Relaxed structures: P63/mmc Re(0001) on Fm-3m Pt(111)

1 cell of Re(0001) on 1 of Pt(111), with [1-210] along [10-1]; the film is strained by +1.1% and +1.1% in the plane and −0.6% along its normal. The learned potential PET-MAD placed the film on the substrate, for up to three pairs of terminations. DFT then relaxed up to 6 Å on each side of the interface, with the rest of the substrate held and the rest of the film rigid, and the same atoms of each slab alone.

The interface (Pt6Re6), relaxed in r2SCAN+rVV10:
12
Lattice="2.7828 0 0 -1.3914 2.4099 0 0 0 38.4" pbc="T T F"
Pt 1.393 0.808 6.958
Pt 0.001 1.607 9.249
Pt 0 0 11.501
Pt 1.377 0.82 13.757
Pt -0.005 1.628 16.037
Pt 0.018 0.019 18.36
Re 1.405 0.825 20.541
Re 0.023 0.018 22.66
Re 1.428 0.815 24.944
Re 0.035 0.013 27.095
Re 1.427 0.817 29.347
Re 0.035 0.013 31.436

The strained slab of P63/mmc Re(0001) alone (Re6), relaxed in r2SCAN+rVV10:
6
Lattice="2.7828 0 0 -1.3914 2.4099 0 0 0 24" pbc="T T F"
Re 1.424 0.829 6.594
Re 0.03 0.027 8.659
Re 1.441 0.819 10.961
Re 0.044 0.019 13.093
Re 1.435 0.823 15.345
Re 0.044 0.019 17.434
